Relaxed crystal structures

LaNi5In (P63/mmc), relaxed in r2SCAN:
{"group": "P6_3/mmc", "cell": {"a": 4.916, "c": 19.832}, "sites": [["La", "2a", 0, 0, 0], ["La", "2c", "1/3", "2/3", 0.25], ["Ni", "2b", 0, 0, 0.25], ["Ni", "2d", "1/3", "2/3", 0.75], ["Ni", "4f", "1/3", "2/3", 0.5492], ["Ni", "12k", 0.166, 0.332, 0.6485], ["In", "4f", "1/3", "2/3", 0.0852]]}

TlSr2La2Ni2O9 (Fmm2), relaxed in r2SCAN:
{"group": "Fmm2", "cell": {"a": 5.359, "b": 29.874, "c": 5.396}, "sites": [["Tl", "4a", 0, 0, 0], ["Sr", "8c", 0, 0.0832, 0.4683], ["La", "8c", 0, 0.2015, 0.4672], ["Ni", "8c", 0, 0.1439, 0.9671], ["O", "4a", 0, 0, 0.4288], ["O", "8c", 0, 0.07, 0.9588], ["O", "8c", 0, 0.2177, 0.9669], ["O", "16e", 0.2497, 0.1462, 0.2174]]}

La4Ni3O10 (I4/mmm), relaxed in r2SCAN:
{"group": "I4/mmm", "cell": {"a": 3.827, "c": 27.973}, "sites": [["La", "4e", 0, 0, 0.3018], ["La", "4e", 0, 0, 0.4331], ["Ni", "2a", 0, 0, 0], ["Ni", "4e", 0, 0, 0.1393], ["O", "4c", 0, 0.5, 0], ["O", "4e", 0, 0, 0.0683], ["O", "4e", 0, 0, 0.2163], ["O", "8g", 0, 0.5, 0.139]]}

La4Ni3FeO12 (P-1), relaxed in r2SCAN:
{"group": "P-1", "cell": {"a": 5.412, "b": 5.485, "c": 7.715, "alpha": 89.97, "beta": 88.89, "gamma": 89.97}, "sites": [["La", "2i", 0.0044, 0.4998, 0.2458], ["La", "2i", 0.4953, 1.0002, 0.7539], ["Ni", "1a", 0, 0, 0], ["Ni", "1b", 0, 0, 0.5], ["Ni", "1e", 0.5, 0.5, 0], ["Fe", "1h", 0.5, 0.5, 0.5], ["O", "2i", 0.0033, 0.9426, 0.7522], ["O", "2i", 0.2292, 0.7235, 0.4731], ["O", "2i", 0.2192, 0.2794, 0.9726], ["O", "2i", 0.2799, 0.7814, 0.0282], ["O", "2i", 0.2757, 0.2296, 0.5264], ["O", "2i", 0.4983, 0.5522, 0.7493]]}

La3Ni13B2 (P6/mmm), relaxed in r2SCAN:
{"group": "P6/mmm", "cell": {"a": 5.039, "c": 10.859}, "sites": [["La", "1a", 0, 0, 0], ["La", "2e", 0, 0, 0.3277], ["Ni", "3g", 0.5, 0, 0.5], ["Ni", "4h", "1/3", "2/3", 0.3192], ["Ni", "6i", 0.5, 0, 0.1319], ["B", "2c", "1/3", "2/3", 0]]}
